Relaxed structures from a DFT study of these cases:
- bis(ethylcyclopentadienyl)ruthenium adsorbed on a full inhibitor layer of methanesulfonic acid (bound by MeSO3H → CH3SO3* + ½ H2; 5.4 per nm²) on bare Cu(111)
- the reaction [CH3O3S]* + Ru(EtCp)2 → EtCp* + [CH3O3S]Ru(EtCp) (Ru(EtCp)2 = bis(ethylcyclopentadienyl)ruthenium) at a full inhibitor layer of methanesulfonic acid (bound by MeSO3H → CH3SO3* + ½ H2; 5.4 per nm²) on bare Cu(111)
- bis(ethylcyclopentadienyl)ruthenium adsorbed on a full inhibitor layer of methanesulfonic acid (bound by MeSO3H → CH3SO3* + ½ H2; 5.4 per nm²), less one molecule per cell, on bare Cu(111)
- the reaction Ru(EtCp)2 → C14H17Ru* + H* (by C-H scission; Ru(EtCp)2 = bis(ethylcyclopentadienyl)ruthenium) at a full inhibitor layer of methanesulfonic acid (bound by MeSO3H → CH3SO3* + ½ H2; 5.4 per nm²), less one molecule per cell, on bare Cu(111)
- the reaction Ru(EtCp)2 → Ru(EtCp)* + EtCp* (Ru(EtCp)2 = bis(ethylcyclopentadienyl)ruthenium) at a full inhibitor layer of methanesulfonic acid (bound by MeSO3H → CH3SO3* + ½ H2; 5.4 per nm²), less one molecule per cell, on bare Cu(111)

They can include metastable forms and reference structures, such as a clean host or a free molecule. Learned potentials proposed many of the starting structures, and made any amorphous part.

A slab (C22Cu108H42O24RuS8), relaxed in r2SCAN+rVV10 with the first 54 atoms held:
205
Lattice="13.0813 0 0 -6.5407 11.3288 0 0 0 30" pbc="T T F"
Cu 2.907 0 6
Cu 7.267 0 6
Cu 11.628 0 6
Cu 0.727 1.259 6
Cu 5.087 1.259 6
Cu 9.448 1.259 6
Cu -1.454 2.518 6
Cu 2.907 2.518 6
Cu 7.267 2.518 6
Cu 0.727 3.776 6
Cu 5.087 3.776 6
Cu 9.448 3.776 6
Cu -1.454 5.035 6
Cu 2.907 5.035 6
Cu 7.267 5.035 6
Cu -3.634 6.294 6
Cu 0.727 6.294 6
Cu 5.087 6.294 6
Cu -1.454 7.553 6
Cu 2.907 7.553 6
Cu 7.267 7.553 6
Cu -3.634 8.811 6
Cu 0.727 8.811 6
Cu 5.087 8.811 6
Cu -5.814 10.07 6
Cu -1.453 10.07 6
Cu 2.907 10.07 6
Cu 1.454 0 8.056
Cu 5.814 0 8.056
Cu 10.174 0 8.056
Cu -0.727 1.259 8.056
Cu 3.634 1.259 8.056
Cu 7.994 1.259 8.056
Cu 1.454 2.518 8.056
Cu 5.814 2.518 8.056
Cu 10.174 2.518 8.056
Cu -0.727 3.776 8.056
Cu 3.634 3.776 8.056
Cu 7.994 3.776 8.056
Cu -2.907 5.035 8.056
Cu 1.454 5.035 8.056
Cu 5.814 5.035 8.056
Cu -0.727 6.294 8.056
Cu 3.634 6.294 8.056
Cu 7.994 6.294 8.056
Cu -2.907 7.553 8.056
Cu 1.454 7.553 8.056
Cu 5.814 7.553 8.056
Cu -5.087 8.811 8.056
Cu -0.727 8.811 8.056
Cu 3.634 8.811 8.056
Cu -2.907 10.07 8.056
Cu 1.454 10.07 8.056
Cu 5.814 10.07 8.056
Cu 10.891 1.242 10.128
Cu 2.17 1.26 10.1
Cu 6.526 1.254 10.121
Cu -0.005 2.492 10.135
Cu 4.346 2.518 10.127
Cu 8.708 2.489 10.103
Cu 10.888 3.741 10.112
Cu 2.168 3.766 10.109
Cu 6.53 3.757 10.133
Cu -0.012 4.999 10.115
Cu 4.345 5.019 10.135
Cu 8.715 4.999 10.099
Cu -2.172 6.28 10.086
Cu 2.174 6.268 10.125
Cu 6.524 6.263 10.092
Cu -0.01 7.521 10.089
Cu 4.336 7.527 10.091
Cu 8.716 7.53 10.072
Cu -2.197 8.799 10.117
Cu 2.18 8.794 10.094
Cu 6.528 8.801 10.08
Cu -4.385 10.036 10.108
Cu -0.017 10.065 10.096
Cu 4.334 10.066 10.097
Cu -2.174 11.317 10.087
Cu 2.172 11.315 10.129
Cu 6.533 11.305 10.133
Cu 7.25 7.525 12.049
Cu 0.702 8.791 12.049
Cu 5.071 8.794 12.048
Cu -3.647 11.287 12.046
Cu 5.029 1.278 12.129
Cu 9.438 3.755 12.143
Cu -1.507 4.985 12.103
Cu 7.319 5.041 12.131
Cu 0.724 6.261 12.109
Cu 5.067 6.328 12.126
Cu 9.448 6.275 12.059
Cu 2.883 7.527 12.143
Cu -1.465 7.559 12.118
Cu -3.66 8.778 12.143
Cu -1.495 10.04 12.14
Cu 0.714 11.308 12.115
Cu 5.051 11.275 12.13
Cu 0.778 1.195 12.158
Cu 9.443 1.241 12.168
Cu -1.439 2.499 12.158
Cu 2.892 2.483 12.159
Cu 7.257 2.501 12.158
Cu 0.723 3.742 12.162
Cu 5.102 3.775 12.172
Cu 2.911 5.002 12.179
Cu 2.881 10.041 12.155
Cu 7.246 10.016 12.187
O 8.8 2.543 13.792
O 2.266 3.729 13.829
O -4.072 8.021 14.023
O 7.116 0.133 14.106
O -1.744 5.164 14.118
O 0.542 6.005 14.09
O 2.761 7.547 14.1
O 2.78 9.965 14.117
O 5.082 11.324 14.147
O 0.743 1.056 14.228
O 4.93 1.21 14.183
O -1.283 2.418 14.207
O 5.206 4.047 14.185
O 7.356 5.202 14.185
O 5.295 6.486 14.151
O -1.328 7.558 14.157
O 6.965 9.324 14.152
O -1.458 10.121 14.189
S 5.737 0.046 14.603
S 12.402 1.144 14.635
S 5.943 5.247 14.626
S -0.83 6.238 14.567
S -5.016 8.717 14.942
S 2.588 8.752 14.944
H -3.842 10.755 14.859
S 8.667 2.428 15.331
S 2.173 3.888 15.365
H 4.87 8.777 15.499
H 9.151 4.724 15.589
C -4.109 10.053 15.647
H 2.714 1.624 15.652
O 7.283 2.617 15.708
H 4.16 2.676 15.738
H 10.608 3.691 15.734
O 1.361 8.754 15.708
O 9.307 1.228 15.806
O 0.812 3.657 15.803
O 2.788 5.117 15.797
C 3.122 2.558 16.031
C 9.56 3.8 15.994
O 7.61 7.887 16.027
C 3.943 8.736 16.07
H -3.219 9.626 16.105
C 5.85 0.028 16.348
C -0.773 6.198 16.308
C 12.351 1.059 16.385
C 5.898 5.281 16.374
H -4.742 10.527 16.395
H 6.285 0.981 16.64
H -0.433 5.199 16.569
H 4.842 5.306 16.641
H -0.039 6.944 16.609
H 3.876 7.809 16.637
H -0.023 10.53 16.587
H 12.734 0.079 16.665
H 11.303 1.156 16.663
H 6.388 4.373 16.717
H 6.425 6.181 16.681
H -1.764 6.419 16.699
H 3.835 9.607 16.715
H -0.114 1.869 16.768
H -1.684 11.206 16.766
H 2.995 2.629 17.112
H 9.405 3.744 17.072
H -1.084 8.661 17.464
H -3.582 7.653 17.809
C -1.705 8.779 18.339
H 1.898 6.033 18.365
H 1.348 7.705 18.432
C -3.018 8.239 18.521
H -0.314 5.165 18.766
C 1.975 6.963 18.931
H 3.012 7.299 18.862
H 0.716 9.841 19.126
H -0.229 11.308 19.237
C -1.346 9.524 19.509
C -0.632 5.539 19.726
C -0.09 10.318 19.692
C -3.477 8.647 19.81
H -2.694 4.688 19.938
Ru -1.687 7.429 20.047
H -4.43 8.396 20.251
C -1.89 5.278 20.35
C 1.571 6.79 20.39
C -2.451 9.433 20.417
C 0.152 6.36 20.599
H 2.227 6.045 20.859
H 1.74 7.722 20.936
C 0.325 10.499 21.146
H 1.28 11.021 21.216
H -2.498 9.877 21.4
C -1.895 5.936 21.617
H 0.42 9.53 21.641
H -0.412 11.083 21.7
C -0.64 6.602 21.767
H -2.704 5.935 22.331
H -0.333 7.188 22.621

A slab (C22Cu108H42O24RuS8), relaxed in r2SCAN+rVV10 with the first 54 atoms held:
205
Lattice="13.0813 0 0 -6.5407 11.3288 0 0 0 30" pbc="T T F"
Cu 2.907 0 6
Cu 7.267 0 6
Cu 11.628 0 6
Cu 0.727 1.259 6
Cu 5.087 1.259 6
Cu 9.448 1.259 6
Cu -1.454 2.518 6
Cu 2.907 2.518 6
Cu 7.267 2.518 6
Cu 0.727 3.776 6
Cu 5.087 3.776 6
Cu 9.448 3.776 6
Cu -1.454 5.035 6
Cu 2.907 5.035 6
Cu 7.267 5.035 6
Cu -3.634 6.294 6
Cu 0.727 6.294 6
Cu 5.087 6.294 6
Cu -1.454 7.553 6
Cu 2.907 7.553 6
Cu 7.267 7.553 6
Cu -3.634 8.811 6
Cu 0.727 8.811 6
Cu 5.087 8.811 6
Cu -5.814 10.07 6
Cu -1.453 10.07 6
Cu 2.907 10.07 6
Cu 1.454 0 8.056
Cu 5.814 0 8.056
Cu 10.174 0 8.056
Cu -0.727 1.259 8.056
Cu 3.634 1.259 8.056
Cu 7.994 1.259 8.056
Cu 1.454 2.518 8.056
Cu 5.814 2.518 8.056
Cu 10.174 2.518 8.056
Cu -0.727 3.776 8.056
Cu 3.634 3.776 8.056
Cu 7.994 3.776 8.056
Cu -2.907 5.035 8.056
Cu 1.454 5.035 8.056
Cu 5.814 5.035 8.056
Cu -0.727 6.294 8.056
Cu 3.634 6.294 8.056
Cu 7.994 6.294 8.056
Cu -2.907 7.553 8.056
Cu 1.454 7.553 8.056
Cu 5.814 7.553 8.056
Cu -5.087 8.811 8.056
Cu -0.727 8.811 8.056
Cu 3.634 8.811 8.056
Cu -2.907 10.07 8.056
Cu 1.454 10.07 8.056
Cu 5.814 10.07 8.056
Cu 10.888 1.232 10.136
Cu 2.17 1.261 10.099
Cu 6.527 1.252 10.127
Cu -0.013 2.501 10.132
Cu 4.346 2.521 10.117
Cu 8.707 2.485 10.106
Cu 10.887 3.737 10.117
Cu 2.166 3.771 10.106
Cu 6.528 3.756 10.133
Cu -0.012 5.005 10.125
Cu 4.345 5.024 10.132
Cu 8.71 4.992 10.095
Cu -2.172 6.268 10.083
Cu 2.17 6.273 10.132
Cu 6.533 6.276 10.114
Cu -0.011 7.522 10.092
Cu 4.338 7.531 10.091
Cu 8.71 7.52 10.069
Cu -2.19 8.793 10.092
Cu 2.179 8.795 10.091
Cu 6.549 8.798 10.114
Cu -4.377 10.052 10.088
Cu -0.016 10.066 10.096
Cu 4.338 10.061 10.095
Cu -2.176 11.32 10.085
Cu 2.165 11.315 10.132
Cu 6.537 11.309 10.13
Cu 9.456 6.247 12.047
Cu 0.775 1.238 12.135
Cu 5.029 1.283 12.12
Cu 2.893 2.505 12.141
Cu 9.433 3.738 12.144
Cu -1.503 4.965 12.122
Cu 7.316 5.018 12.129
Cu 0.707 6.282 12.132
Cu 5.073 6.327 12.116
Cu 2.886 7.538 12.137
Cu 7.271 7.534 12.136
Cu -1.491 7.551 12.107
Cu -3.654 8.769 12.07
Cu 0.693 8.792 12.052
Cu 5.101 8.794 12.059
Cu -1.507 10.026 12.114
Cu 2.888 10.047 12.135
Cu -3.641 11.304 12.056
Cu 0.698 11.295 12.14
Cu 5.077 11.254 12.135
Cu 9.438 1.226 12.176
Cu 7.253 2.488 12.169
Cu 11.623 2.484 12.162
Cu 0.716 3.761 12.167
Cu 5.088 3.769 12.165
Cu 2.903 5.021 12.178
Cu -5.796 10.05 12.2
O 8.722 2.458 13.813
O 2.206 3.828 13.825
O 8.425 7.675 13.927
O 7.01 0.037 14.146
O 0.489 6.209 14.134
O 5.277 6.421 14.119
O 2.829 7.593 14.095
O 2.826 10.015 14.094
O 4.881 1.225 14.168
O 0.745 1.28 14.174
O 11.619 2.285 14.206
O 5.138 3.989 14.201
O -1.666 5.07 14.163
O 7.313 5.082 14.179
O -1.584 7.494 14.152
O -5.046 10.038 14.226
O -1.636 10.132 14.154
O 5.297 11.185 14.152
S 5.615 0.02 14.6
S 12.427 1.125 14.62
S 5.903 5.18 14.611
S -0.905 6.261 14.591
S -5.037 8.735 14.919
S 2.504 8.804 14.884
S 8.617 2.334 15.353
S 2.089 3.945 15.361
O 1.164 8.801 15.428
H 2.578 1.651 15.574
H 9.1 4.629 15.576
H -2.776 8.925 15.57
H 4.036 2.678 15.747
H 10.563 3.608 15.73
O 6.843 8.433 15.655
O 9.273 1.139 15.821
O 7.241 2.52 15.762
O 0.711 3.759 15.767
O 2.738 5.138 15.846
H 4.658 8.797 15.804
C 2.987 2.564 16.003
C 9.516 3.715 15.995
C -3.719 8.78 16.091
C 3.65 8.807 16.215
C -0.869 6.291 16.338
C -0.901 11.302 16.348
C 12.422 1.034 16.369
C 5.876 5.281 16.355
H 12.972 0.132 16.635
H 4.823 5.325 16.631
H 6.392 6.204 16.619
H -0.284 7.161 16.625
H -3.743 7.829 16.623
H -0.361 10.397 16.622
H 6.167 0.865 16.682
H 11.375 0.962 16.665
H -0.18 1.936 16.744
H 6.369 4.391 16.74
H -0.381 5.371 16.651
H -1.894 6.352 16.699
H -1.93 11.279 16.701
H 3.461 7.906 16.798
H -3.936 9.596 16.78
H 3.468 9.71 16.796
H 2.828 2.598 17.082
H 9.367 3.671 17.074
H 0.903 8.741 17.66
H 1.404 5.181 18.276
H -1.711 8.464 18.319
H 2.544 11.149 18.487
H 3.516 6.609 18.598
H 3.814 4.882 18.698
C 0.479 8.833 18.651
H -1.197 4.909 18.951
C -0.903 8.694 18.998
C 3.93 5.825 19.235
H 3.23 8.835 19.239
C 0.99 5.298 19.268
H 4.997 6.013 19.363
C 2.908 10.954 19.499
H 3.973 11.198 19.53
C -0.39 5.161 19.623
C 1.214 9.144 19.841
C 2.665 9.496 19.902
Ru 0.256 7.194 20.059
H 8.925 0.306 20.173
C -1.029 8.912 20.406
C 1.729 5.626 20.453
C 3.214 5.782 20.576
C 0.275 9.19 20.922
H 3.041 9.321 20.914
C -0.514 5.405 21.025
H -1.944 8.869 20.977
H 3.605 4.943 21.166
H 3.435 6.685 21.153
C 0.79 5.696 21.534
H -1.429 5.38 21.597
H 0.519 9.396 21.954
H 1.035 5.926 22.561

A slab (C8Cu108H24O24S8), relaxed in r2SCAN+rVV10 with the first 54 atoms held:
172
Lattice="13.0813 0 0 -6.5407 11.3288 0 0 0 25" pbc="T T F"
Cu 2.907 0 6
Cu 7.267 0 6
Cu 11.628 0 6
Cu 0.727 1.259 6
Cu 5.087 1.259 6
Cu 9.448 1.259 6
Cu -1.454 2.518 6
Cu 2.907 2.518 6
Cu 7.267 2.518 6
Cu 0.727 3.776 6
Cu 5.087 3.776 6
Cu 9.448 3.776 6
Cu -1.454 5.035 6
Cu 2.907 5.035 6
Cu 7.267 5.035 6
Cu -3.634 6.294 6
Cu 0.727 6.294 6
Cu 5.087 6.294 6
Cu -1.454 7.553 6
Cu 2.907 7.553 6
Cu 7.267 7.553 6
Cu -3.634 8.811 6
Cu 0.727 8.811 6
Cu 5.087 8.811 6
Cu -5.814 10.07 6
Cu -1.453 10.07 6
Cu 2.907 10.07 6
Cu 1.454 0 8.056
Cu 5.814 0 8.056
Cu 10.174 0 8.056
Cu -0.727 1.259 8.056
Cu 3.634 1.259 8.056
Cu 7.994 1.259 8.056
Cu 1.454 2.518 8.056
Cu 5.814 2.518 8.056
Cu 10.174 2.518 8.056
Cu -0.727 3.776 8.056
Cu 3.634 3.776 8.056
Cu 7.994 3.776 8.056
Cu -2.907 5.035 8.056
Cu 1.454 5.035 8.056
Cu 5.814 5.035 8.056
Cu -0.727 6.294 8.056
Cu 3.634 6.294 8.056
Cu 7.994 6.294 8.056
Cu -2.907 7.553 8.056
Cu 1.454 7.553 8.056
Cu 5.814 7.553 8.056
Cu -5.087 8.811 8.056
Cu -0.727 8.811 8.056
Cu 3.634 8.811 8.056
Cu -2.907 10.07 8.056
Cu 1.454 10.07 8.056
Cu 5.814 10.07 8.056
Cu 10.888 1.232 10.133
Cu 2.17 1.261 10.096
Cu 6.528 1.252 10.125
Cu -0.013 2.502 10.129
Cu 4.347 2.52 10.117
Cu 8.707 2.485 10.105
Cu 10.887 3.74 10.118
Cu 2.166 3.772 10.104
Cu 6.528 3.756 10.132
Cu -0.012 5.006 10.125
Cu 4.345 5.024 10.131
Cu 8.709 4.993 10.096
Cu -2.172 6.268 10.085
Cu 2.171 6.274 10.133
Cu 6.532 6.275 10.115
Cu -0.011 7.522 10.092
Cu 4.337 7.531 10.093
Cu 8.709 7.52 10.068
Cu -2.19 8.792 10.091
Cu 2.18 8.795 10.094
Cu 6.548 8.798 10.114
Cu -4.377 10.052 10.086
Cu -0.014 10.066 10.094
Cu 4.337 10.06 10.095
Cu -2.176 11.32 10.084
Cu 2.168 11.314 10.132
Cu 6.536 11.308 10.127
Cu 9.456 6.248 12.047
Cu 0.774 1.236 12.129
Cu 5.03 1.281 12.122
Cu 2.894 2.501 12.138
Cu 9.433 3.741 12.143
Cu -1.502 4.968 12.133
Cu 7.313 5.018 12.131
Cu 0.708 6.283 12.13
Cu 5.071 6.327 12.119
Cu -1.491 7.55 12.109
Cu 2.886 7.539 12.148
Cu 7.27 7.533 12.136
Cu -3.653 8.769 12.066
Cu 0.695 8.792 12.053
Cu 5.1 8.793 12.061
Cu -1.506 10.026 12.111
Cu 2.888 10.046 12.146
Cu -3.64 11.304 12.053
Cu 0.7 11.295 12.133
Cu 5.075 11.254 12.131
Cu 9.439 1.227 12.174
Cu 7.252 2.488 12.166
Cu 11.622 2.486 12.158
Cu 0.714 3.76 12.162
Cu 5.088 3.767 12.163
Cu 2.903 5.021 12.176
Cu -5.796 10.048 12.196
O 8.717 2.465 13.805
O 2.198 3.809 13.799
O 8.418 7.666 13.929
O 7.027 0.028 14.138
O 0.509 6.225 14.131
O 5.261 6.415 14.126
O 2.829 7.603 14.107
O 2.825 10.02 14.106
O 5.291 11.187 14.147
O 4.904 1.222 14.179
O 0.74 1.278 14.165
O 11.616 2.287 14.2
O 5.129 3.982 14.199
O -1.637 5.074 14.191
O 7.3 5.082 14.182
O -1.574 7.496 14.154
O -5.055 10.031 14.218
O -1.624 10.128 14.15
S 5.634 0.011 14.597
S 12.423 1.126 14.612
S 5.889 5.174 14.614
S -0.881 6.272 14.6
S 8.039 8.73 14.916
S 2.504 8.811 14.901
S 8.617 2.342 15.345
S 2.091 3.937 15.339
O 1.169 8.809 15.454
H 2.566 1.639 15.554
H 9.09 4.64 15.555
H -2.78 8.927 15.554
H 4.029 2.66 15.722
H 10.556 3.625 15.716
O 0.713 3.765 15.749
O 6.841 8.431 15.658
O 9.284 1.153 15.813
O 7.241 2.516 15.759
O 2.755 5.127 15.804
H 4.661 8.811 15.818
C 2.98 2.551 15.98
C 9.509 3.73 15.98
C -3.72 8.783 16.081
C 3.654 8.816 16.231
C -0.825 6.338 16.349
C -0.868 11.277 16.347
C 12.423 1.039 16.36
C 5.869 5.266 16.361
H 12.972 0.135 16.626
H 4.819 5.296 16.649
H 6.38 6.192 16.625
H -0.268 7.242 16.595
H -3.738 7.837 16.619
H -0.324 10.367 16.6
H 6.205 0.837 16.681
H 11.378 0.972 16.66
H -0.175 1.941 16.729
H 6.377 4.379 16.733
H -0.302 5.444 16.681
H -1.849 6.373 16.717
H -1.896 11.255 16.705
H 3.468 7.917 16.817
H -3.936 9.604 16.765
H 3.466 9.718 16.81
H 2.826 2.589 17.059
H 9.36 3.693 17.059

A slab (C22Cu108H42O24RuS8), relaxed in r2SCAN+rVV10 with the first 54 atoms held:
205
Lattice="13.0813 0 0 -6.5407 11.3288 0 0 0 30" pbc="T T F"
Cu 2.907 0 6
Cu 7.267 0 6
Cu 11.628 0 6
Cu 0.727 1.259 6
Cu 5.087 1.259 6
Cu 9.448 1.259 6
Cu -1.454 2.518 6
Cu 2.907 2.518 6
Cu 7.267 2.518 6
Cu 0.727 3.776 6
Cu 5.087 3.776 6
Cu 9.448 3.776 6
Cu -1.454 5.035 6
Cu 2.907 5.035 6
Cu 7.267 5.035 6
Cu -3.634 6.294 6
Cu 0.727 6.294 6
Cu 5.087 6.294 6
Cu -1.454 7.553 6
Cu 2.907 7.553 6
Cu 7.267 7.553 6
Cu -3.634 8.811 6
Cu 0.727 8.811 6
Cu 5.087 8.811 6
Cu -5.814 10.07 6
Cu -1.453 10.07 6
Cu 2.907 10.07 6
Cu 1.454 0 8.056
Cu 5.814 0 8.056
Cu 10.174 0 8.056
Cu -0.727 1.259 8.056
Cu 3.634 1.259 8.056
Cu 7.994 1.259 8.056
Cu 1.454 2.518 8.056
Cu 5.814 2.518 8.056
Cu 10.174 2.518 8.056
Cu -0.727 3.776 8.056
Cu 3.634 3.776 8.056
Cu 7.994 3.776 8.056
Cu -2.907 5.035 8.056
Cu 1.454 5.035 8.056
Cu 5.814 5.035 8.056
Cu -0.727 6.294 8.056
Cu 3.634 6.294 8.056
Cu 7.994 6.294 8.056
Cu -2.907 7.553 8.056
Cu 1.454 7.553 8.056
Cu 5.814 7.553 8.056
Cu -5.087 8.811 8.056
Cu -0.727 8.811 8.056
Cu 3.634 8.811 8.056
Cu -2.907 10.07 8.056
Cu 1.454 10.07 8.056
Cu 5.814 10.07 8.056
Cu 2.165 1.257 10.085
Cu 6.536 1.255 10.126
Cu 10.889 1.258 10.126
Cu -0.004 2.496 10.137
Cu 4.359 2.513 10.119
Cu 8.715 2.506 10.114
Cu 2.164 3.768 10.106
Cu 6.543 3.767 10.131
Cu 10.881 3.76 10.121
Cu -0.034 4.995 10.115
Cu 4.347 5.016 10.136
Cu 8.732 5.027 10.134
Cu -2.211 6.272 10.103
Cu 2.184 6.266 10.102
Cu 6.537 6.265 10.107
Cu -0.027 7.533 10.065
Cu 4.335 7.526 10.11
Cu 8.727 7.5 10.086
Cu -2.203 8.795 10.092
Cu 2.188 8.794 10.097
Cu 6.532 8.78 10.082
Cu -4.383 10.034 10.08
Cu -0.008 10.07 10.088
Cu 4.342 10.063 10.103
Cu -2.168 11.32 10.082
Cu 2.19 11.314 10.139
Cu 6.523 11.319 10.107
Cu 0.697 6.27 12.049
Cu 0.706 8.773 12.038
Cu -3.652 11.289 12.029
Cu 5.036 1.259 12.144
Cu 2.889 2.489 12.114
Cu 9.454 3.757 12.146
Cu -1.468 5.027 12.133
Cu 7.333 5.028 12.118
Cu 5.067 6.322 12.136
Cu -1.441 7.536 12.064
Cu 7.269 7.519 12.065
Cu -3.667 8.789 12.08
Cu 5.08 8.793 12.069
Cu -1.489 10.027 12.11
Cu 7.225 10.053 12.103
Cu 0.736 11.294 12.113
Cu 5.053 11.299 12.111
Cu 0.781 1.22 12.155
Cu 9.45 1.24 12.179
Cu -1.43 2.538 12.157
Cu 7.267 2.499 12.155
Cu 0.728 3.78 12.184
Cu 5.081 3.756 12.157
Cu 2.888 5 12.183
Cu 2.864 7.494 12.164
Cu 2.893 10.011 12.183
O 8.409 7.855 13.793
O 8.805 2.436 13.851
O 2.138 3.889 13.987
O -2.271 5.184 14.016
O -1.986 7.6 13.969
O 7.2 0.041 14.133
O 11.531 0.146 14.099
O 2.418 7.402 14.135
O 0.719 1.061 14.238
O 4.995 1.096 14.206
O -1.223 2.544 14.248
O 5.207 3.975 14.178
O 7.373 5.109 14.164
O 5.314 6.411 14.189
O 2.942 9.771 14.165
O -1.344 10.008 14.16
O 6.625 9.398 14.369
H -3.904 10.551 14.407
S -0.7 1.221 14.631
S 5.967 5.158 14.618
H 0.322 6.107 14.65
S -0.724 11.268 14.607
S -1.984 6.396 14.804
S 7.802 8.699 14.862
S 2.519 8.622 14.986
C -4.077 9.919 15.281
S 8.634 2.247 15.366
H 2.724 1.622 15.534
S 2.165 3.894 15.51
C -0.382 6.256 15.472
H 4.177 2.655 15.649
H 4.769 8.261 15.569
H -3.151 9.415 15.554
O 7.245 2.443 15.736
O 9.256 1.032 15.829
H 10.547 3.549 15.817
H 9.039 4.513 15.815
O 1.325 8.844 15.771
O -2.91 6.526 15.937
C 3.156 2.512 15.987
O 2.801 5.089 16.024
H -0.134 7.196 15.962
O 0.846 3.618 16.053
C 9.503 3.58 16.118
H -0.338 5.391 16.129
O 7.569 7.93 16.091
C 3.839 8.349 16.124
H -4.487 10.527 16.087
C 12.317 1.045 16.376
C 5.965 5.149 16.369
C -0.699 11.197 16.36
H 12.698 0.046 16.589
H -0.093 10.329 16.618
H 6.294 0.793 16.71
H 11.266 1.114 16.654
H 6.431 4.213 16.673
H 4.919 5.206 16.669
H 6.534 6.02 16.686
H 3.612 7.428 16.659
H -1.731 11.096 16.694
H -0.148 1.829 16.809
H 3.855 9.214 16.786
H 3.092 2.468 17.075
H 9.392 3.41 17.188
Cu -3.83 7.462 17.39
H -2.334 5.328 17.755
H -4.71 9.298 17.888
H 0.664 5.059 18.248
H -0.425 7.342 18.199
H 6.296 7.69 18.161
H 1.81 6.348 18.554
C -2.411 5.464 18.822
C -4.449 8.843 18.844
C 0.93 5.845 18.956
C -0.218 6.839 19.147
H 8.815 4.317 19.344
C 6.324 7.683 19.252
H 6.646 5.554 19.419
H 4.94 6.029 19.443
H -2.493 9.832 19.366
C -1.467 6.174 19.63
H 5.577 8.417 19.579
C 9.653 4.915 19.664
C 7.667 8.172 19.698
C -3.365 9.286 19.693
C 5.941 6.305 19.779
H 1.198 5.373 19.905
Ru -3.444 7.1 19.884
H 0.071 7.619 19.857
H 5.949 6.276 20.871
C 9.963 5.282 21.008
C -1.911 6.05 20.984
C 8.161 8.227 21.03
C -3.668 8.918 21.032
H -1.416 6.481 21.843
H 9.389 5.023 21.884
H 7.668 7.819 21.9
H -3.056 9.119 21.898
